Relaxed structures from a DFT study of these cases:
- triethylaluminium adsorbed on bare W(110)
- the reaction AlEt3 → AlEt2* + Et* (AlEt3 = triethylaluminium) on bare W(110)
- the reaction AlEt3 → C6H14Al* + H* (by C-H scission; AlEt3 = triethylaluminium) on bare W(110)

They can include metastable forms and reference structures, such as a clean host or a free molecule. Learned potentials proposed many of the starting structures, and made any amorphous part.

A slab (AlC6H15W64), relaxed in r2SCAN+rVV10 with the first 32 atoms held:
86
Lattice="10.9511 0 0 -3.6504 10.3248 0 0 0 27.5" pbc="T T F"
W 0.913 1.291 6
W 3.65 1.291 6
W 6.388 1.291 6
W 9.126 1.291 6
W 0 3.872 6
W 2.738 3.872 6
W 5.476 3.872 6
W 8.213 3.872 6
W -0.913 6.453 6
W 1.825 6.453 6
W 4.563 6.453 6
W 7.301 6.453 6
W -1.825 9.034 6
W 0.913 9.034 6
W 3.65 9.034 6
W 6.388 9.034 6
W 0 0 8.235
W 2.738 0 8.235
W 5.476 0 8.235
W 8.213 0 8.235
W -0.913 2.581 8.235
W 1.825 2.581 8.235
W 4.563 2.581 8.235
W 7.301 2.581 8.235
W -1.825 5.162 8.235
W 0.913 5.162 8.235
W 3.65 5.162 8.235
W 6.388 5.162 8.235
W -2.738 7.744 8.235
W 0 7.744 8.235
W 2.738 7.744 8.235
W 5.476 7.744 8.235
W 0.921 1.287 10.48
W 3.664 1.279 10.497
W 6.381 1.303 10.48
W 9.127 1.29 10.472
W 0.003 3.87 10.474
W 2.745 3.863 10.479
W 5.476 3.876 10.468
W 8.221 3.871 10.478
W -0.911 6.447 10.476
W 1.827 6.45 10.47
W 4.557 6.459 10.472
W 7.301 6.453 10.482
W -1.829 9.033 10.47
W 0.905 9.035 10.478
W 3.638 9.041 10.479
W 6.382 9.036 10.471
W 8.237 0.006 12.629
W -0.904 2.583 12.648
W 1.812 2.586 12.623
W 7.33 2.599 12.616
W 0.912 5.149 12.637
W -1.818 5.157 12.649
W 3.647 5.193 12.619
W 6.399 5.18 12.62
W -0.013 7.712 12.605
W 8.205 7.733 12.628
W 5.477 7.75 12.639
W 7.272 10.317 12.622
W 4.585 2.628 12.719
W 2.745 7.726 12.656
W -0.948 10.288 12.71
W 1.862 10.303 12.718
H 4.545 3.647 14.613
Al 4.167 0.932 14.769
H -1.784 9.823 14.752
H 2.853 7.916 14.897
H 6.941 0.031 15.103
C 2.249 10.012 15.107
C 4.594 2.799 15.361
H 1.167 8.134 15.437
C 2.534 0.035 15.475
H 6.765 2.593 15.533
C 2.175 8.549 15.516
H 1.35 1.861 15.668
H 5.552 0.263 16.007
H 3.729 3.062 15.982
C 5.916 2.972 16.113
H -0.769 9.52 16.092
C 1.649 0.999 16.275
H 6.127 4.023 16.332
H 2.541 8.37 16.534
H 0.728 0.518 16.615
H 5.908 2.432 17.064
H 2.171 1.383 17.155

A slab (AlC6H15W64), relaxed in r2SCAN+rVV10 with the first 32 atoms held:
86
Lattice="10.9511 0 0 -3.6504 10.3248 0 0 0 27.5" pbc="T T F"
W 0.913 1.291 6
W 3.65 1.291 6
W 6.388 1.291 6
W 9.126 1.291 6
W 0 3.872 6
W 2.738 3.872 6
W 5.476 3.872 6
W 8.213 3.872 6
W -0.913 6.453 6
W 1.825 6.453 6
W 4.563 6.453 6
W 7.301 6.453 6
W -1.825 9.034 6
W 0.913 9.034 6
W 3.65 9.034 6
W 6.388 9.034 6
W 0 0 8.235
W 2.738 0 8.235
W 5.476 0 8.235
W 8.213 0 8.235
W -0.913 2.581 8.235
W 1.825 2.581 8.235
W 4.563 2.581 8.235
W 7.301 2.581 8.235
W -1.825 5.162 8.235
W 0.913 5.162 8.235
W 3.65 5.162 8.235
W 6.388 5.162 8.235
W -2.738 7.744 8.235
W 0 7.744 8.235
W 2.738 7.744 8.235
W 5.476 7.744 8.235
W 0.913 1.284 10.473
W 3.653 1.288 10.478
W 6.388 1.286 10.47
W 9.117 1.3 10.479
W -0.003 3.873 10.481
W 2.732 3.864 10.459
W 5.484 3.864 10.489
W 8.201 3.879 10.482
W -0.904 6.455 10.463
W 1.822 6.453 10.481
W 4.565 6.453 10.476
W 7.295 6.458 10.492
W -1.819 9.03 10.477
W 0.919 9.034 10.483
W 3.661 9.026 10.484
W 6.389 9.032 10.463
W 0.017 0.017 12.609
W 2.755 -0.001 12.644
W 8.213 0.027 12.601
W -0.847 2.556 12.622
W 1.839 2.584 12.643
W 4.552 2.565 12.638
W 3.6 5.114 12.631
W 0.001 7.731 12.641
W -2.722 7.758 12.619
W 1.836 10.315 12.635
W 7.294 2.607 12.739
W 9.127 5.139 12.666
W 0.886 5.154 12.653
W 6.306 5.193 12.7
W 2.724 7.715 12.662
W 5.507 7.765 12.76
C 7.667 4.268 14.321
H 8.611 4.829 14.64
H 7.471 2.015 14.662
H 6.823 4.986 14.65
Al 4.515 6.377 14.769
H 5.607 9.139 14.79
C 7.552 3.032 15.203
C 5.536 8.135 15.237
H 7.697 8.011 15.349
H 8.452 2.884 15.803
H 6.661 3.062 15.831
H 4.692 8.271 15.935
C 6.828 7.833 15.996
H 1.851 6.023 16.342
H 6.892 6.792 16.327
H 3.863 4.514 16.388
C 3.984 5.595 16.506
H 6.943 8.468 16.88
C 2.679 6.211 17.03
H 2.753 7.297 17.148
H 4.793 5.744 17.232
H 2.398 5.803 18.005

A slab (AlC6H15W64), relaxed in r2SCAN+rVV10 with the first 32 atoms held:
86
Lattice="10.9511 0 0 -3.6504 10.3248 0 0 0 27.5" pbc="T T F"
W 0.913 1.291 6
W 3.65 1.291 6
W 6.388 1.291 6
W 9.126 1.291 6
W 0 3.872 6
W 2.738 3.872 6
W 5.476 3.872 6
W 8.213 3.872 6
W -0.913 6.453 6
W 1.825 6.453 6
W 4.563 6.453 6
W 7.301 6.453 6
W -1.825 9.034 6
W 0.913 9.034 6
W 3.65 9.034 6
W 6.388 9.034 6
W 0 0 8.235
W 2.738 0 8.235
W 5.476 0 8.235
W 8.213 0 8.235
W -0.913 2.581 8.235
W 1.825 2.581 8.235
W 4.563 2.581 8.235
W 7.301 2.581 8.235
W -1.825 5.162 8.235
W 0.913 5.162 8.235
W 3.65 5.162 8.235
W 6.388 5.162 8.235
W -2.738 7.744 8.235
W 0 7.744 8.235
W 2.738 7.744 8.235
W 5.476 7.744 8.235
W 0.917 1.286 10.476
W 3.65 1.291 10.47
W 6.387 1.295 10.469
W 9.126 1.289 10.482
W -0.003 3.868 10.468
W 2.724 3.882 10.49
W 5.465 3.879 10.473
W 8.21 3.871 10.467
W -0.903 6.449 10.481
W 1.84 6.444 10.5
W 4.55 6.462 10.487
W 7.302 6.453 10.469
W -1.825 9.034 10.472
W 0.919 9.028 10.478
W 3.653 9.038 10.47
W 6.392 9.032 10.477
W 5.472 0.03 12.614
W 8.22 0.008 12.626
W 1.815 2.555 12.626
W 4.568 2.556 12.62
W 7.296 2.586 12.637
W 10.029 2.566 12.618
W 6.417 5.169 12.614
W 9.098 5.157 12.619
W -2.735 7.748 12.642
W -0.023 7.762 12.613
W 5.495 7.758 12.625
W -3.645 10.318 12.648
W -0.916 10.322 12.642
W 0.881 5.131 12.732
W 3.682 5.145 12.737
W 2.75 7.786 12.731
H 4.509 4.38 14.475
H -0.193 4.914 14.537
H 2.742 8.827 14.622
Al 2.316 6.095 14.848
C 3.946 4.981 15.272
C 0.604 5.145 15.315
C 2.474 8.023 15.37
H 0.317 8.392 15.492
H 1.394 3.125 15.578
H 5.338 6.639 15.565
H 3.524 4.145 15.842
H 0.062 5.91 15.885
H 3.361 8.068 16.013
C 0.782 3.855 16.119
C 5.028 5.715 16.065
C 1.22 8.516 16.102
H 5.929 5.105 16.193
H -0.177 3.372 16.33
H 1.284 9.579 16.354
H 1.062 7.96 17.03
H 1.276 4.049 17.075
H 4.667 5.984 17.062

A slab (AlC6H15W64), relaxed in r2SCAN+rVV10 with the first 32 atoms held:
86
Lattice="10.9511 0 0 -3.6504 10.3248 0 0 0 27.5" pbc="T T F"
W 0.913 1.291 6
W 3.65 1.291 6
W 6.388 1.291 6
W 9.126 1.291 6
W 0 3.872 6
W 2.738 3.872 6
W 5.476 3.872 6
W 8.213 3.872 6
W -0.913 6.453 6
W 1.825 6.453 6
W 4.563 6.453 6
W 7.301 6.453 6
W -1.825 9.034 6
W 0.913 9.034 6
W 3.65 9.034 6
W 6.388 9.034 6
W 0 0 8.235
W 2.738 0 8.235
W 5.476 0 8.235
W 8.213 0 8.235
W -0.913 2.581 8.235
W 1.825 2.581 8.235
W 4.563 2.581 8.235
W 7.301 2.581 8.235
W -1.825 5.162 8.235
W 0.913 5.162 8.235
W 3.65 5.162 8.235
W 6.388 5.162 8.235
W -2.738 7.744 8.235
W 0 7.744 8.235
W 2.738 7.744 8.235
W 5.476 7.744 8.235
W 0.911 1.293 10.482
W 3.656 1.299 10.458
W 6.391 1.289 10.478
W 9.128 1.284 10.483
W 0.001 3.863 10.463
W 2.736 3.875 10.481
W 5.483 3.873 10.473
W 8.219 3.867 10.477
W -0.919 6.457 10.491
W 1.815 6.463 10.483
W 4.551 6.459 10.48
W 7.303 6.452 10.463
W -1.825 9.032 10.478
W 0.922 9.029 10.489
W 3.654 9.036 10.47
W 6.399 9.027 10.484
W 5.485 0.014 12.638
W 2.763 0.062 12.634
W -0.901 2.586 12.643
W 4.564 2.566 12.641
W 7.308 2.564 12.644
W 3.696 5.108 12.622
W 6.378 5.139 12.609
W 9.116 5.143 12.618
W 5.449 7.735 12.6
W 4.576 10.319 12.635
W 0.023 0.026 12.662
W 1.824 2.61 12.651
W 0.934 5.169 12.666
W 2.71 7.741 12.74
W -0.057 7.808 12.703
W 8.206 7.703 12.758
C 1.27 6.839 14.327
H 1.069 5.758 14.641
H 6.921 7.189 14.71
H 0.309 7.383 14.661
H 3.341 7.757 14.655
Al -1.751 9.092 14.775
C 2.399 7.366 15.201
C 7.803 7.617 15.222
H 8.676 5.646 15.436
H 2.83 6.577 15.819
H 2.081 8.213 15.81
H 7.333 8.385 15.858
C 8.461 6.522 16.06
H 3.16 0.306 16.321
H -1.538 6.84 16.495
C -1.084 9.734 16.524
H 7.817 6.194 16.882
H -0.377 8.997 16.929
H 0.742 0.426 17.163
C -2.177 10.038 17.553
H -2.725 9.137 17.841
H 1.884 0.144 18.471

A slab (AlC6H15W64), relaxed in r2SCAN+rVV10 with the first 32 atoms held:
86
Lattice="10.9511 0 0 -3.6504 10.3248 0 0 0 27.5" pbc="T T F"
W 0.913 1.291 6
W 3.65 1.291 6
W 6.388 1.291 6
W 9.126 1.291 6
W 0 3.872 6
W 2.738 3.872 6
W 5.476 3.872 6
W 8.213 3.872 6
W -0.913 6.453 6
W 1.825 6.453 6
W 4.563 6.453 6
W 7.301 6.453 6
W -1.825 9.034 6
W 0.913 9.034 6
W 3.65 9.034 6
W 6.388 9.034 6
W 0 0 8.235
W 2.738 0 8.235
W 5.476 0 8.235
W 8.213 0 8.235
W -0.913 2.581 8.235
W 1.825 2.581 8.235
W 4.563 2.581 8.235
W 7.301 2.581 8.235
W -1.825 5.162 8.235
W 0.913 5.162 8.235
W 3.65 5.162 8.235
W 6.388 5.162 8.235
W -2.738 7.744 8.235
W 0 7.744 8.235
W 2.738 7.744 8.235
W 5.476 7.744 8.235
W 0.905 1.301 10.476
W 3.64 1.3 10.483
W 6.383 1.28 10.457
W 9.131 1.285 10.481
W -0.002 3.871 10.495
W 2.73 3.881 10.482
W 5.467 3.868 10.478
W 8.202 3.877 10.47
W -0.9 6.448 10.473
W 4.571 6.444 10.487
W 7.309 6.446 10.486
W 1.837 6.454 10.47
W -1.829 9.039 10.471
W 0.915 9.035 10.471
W 3.656 9.032 10.481
W 6.387 9.027 10.463
W 5.489 0.014 12.635
W 7.28 2.532 12.625
W 4.565 2.593 12.629
W 3.652 5.161 12.638
W 2.751 7.739 12.635
W 5.487 7.748 12.645
W -2.742 7.782 12.623
W 0.01 7.77 12.615
W -0.867 10.296 12.61
W 4.561 10.315 12.636
W 0.02 0.001 12.668
W 1.784 2.567 12.74
W 9.965 2.593 12.664
W -1.756 5.233 12.744
W 0.917 5.166 12.692
W 6.419 5.175 12.705
C 0.322 1.675 14.343
H 0.117 0.586 14.639
H -0.624 2.195 14.7
H 2.421 2.546 14.656
Al 7.921 3.952 14.715
H 0.728 5.245 14.654
C -0.424 5.376 14.691
H -0.175 7.552 14.98
C 1.482 2.161 15.204
H -0.621 4.525 15.355
C -0.594 6.666 15.496
H -1.647 6.892 15.676
H 1.903 1.347 15.796
H 1.197 2.993 15.848
H -0.072 6.619 16.46
H 8.312 1.597 16.698
C 8.049 3.768 16.673
H 9.809 2.494 16.919
H 7.014 3.788 17.037
H 8.529 4.654 17.103
C 8.742 2.49 17.161
H 8.665 2.369 18.246

A slab (AlC6H15W64), relaxed in r2SCAN+rVV10 with the first 32 atoms held:
86
Lattice="10.9511 0 0 -3.6504 10.3248 0 0 0 27.5" pbc="T T F"
W 0.913 1.291 6
W 3.65 1.291 6
W 6.388 1.291 6
W 9.126 1.291 6
W 0 3.872 6
W 2.738 3.872 6
W 5.476 3.872 6
W 8.213 3.872 6
W -0.913 6.453 6
W 1.825 6.453 6
W 4.563 6.453 6
W 7.301 6.453 6
W -1.825 9.034 6
W 0.913 9.034 6
W 3.65 9.034 6
W 6.388 9.034 6
W 0 0 8.235
W 2.738 0 8.235
W 5.476 0 8.235
W 8.213 0 8.235
W -0.913 2.581 8.235
W 1.825 2.581 8.235
W 4.563 2.581 8.235
W 7.301 2.581 8.235
W -1.825 5.162 8.235
W 0.913 5.162 8.235
W 3.65 5.162 8.235
W 6.388 5.162 8.235
W -2.738 7.744 8.235
W 0 7.744 8.235
W 2.738 7.744 8.235
W 5.476 7.744 8.235
W 0.912 1.294 10.481
W 3.658 1.3 10.457
W 6.392 1.288 10.478
W 9.127 1.284 10.476
W 0.004 3.862 10.462
W 2.735 3.873 10.481
W 5.484 3.869 10.472
W 8.219 3.869 10.47
W -0.914 6.459 10.491
W 1.811 6.465 10.486
W 4.547 6.458 10.478
W 7.291 6.456 10.467
W -1.814 9.031 10.471
W 0.928 9.028 10.492
W 3.66 9.028 10.479
W 6.399 9.031 10.481
W 0.033 0.048 12.65
W 5.488 0.01 12.645
W 8.232 0.006 12.632
W 2.773 0.065 12.624
W -0.901 2.588 12.639
W 4.561 2.56 12.636
W 7.313 2.562 12.637
W 3.692 5.11 12.61
W 6.39 5.126 12.613
W 9.126 5.136 12.606
W 1.828 2.606 12.659
W 0.932 5.162 12.669
W 2.718 7.734 12.739
W 8.153 7.684 12.721
W 5.478 7.762 12.666
W -0.08 7.79 12.752
C 1.291 6.81 14.321
H 1.101 5.731 14.647
H 5.676 7.689 14.611
H 0.31 7.35 14.654
C 6.832 7.579 14.671
H 3.294 7.84 14.679
Al -1.671 9.061 14.695
H 6.651 5.398 14.986
C 2.394 7.36 15.213
H 6.972 8.445 15.33
C 7.021 6.307 15.5
H 8.076 6.118 15.71
H 2.869 6.571 15.798
H 2.03 8.162 15.858
H 6.479 6.353 16.453
H -0.03 0.128 16.606
H 1.423 1.103 16.616
C -1.826 9.282 16.646
C 0.983 0.187 17.017
H -2.248 8.376 17.096
H -0.818 9.383 17.064
H 0.889 0.308 18.1
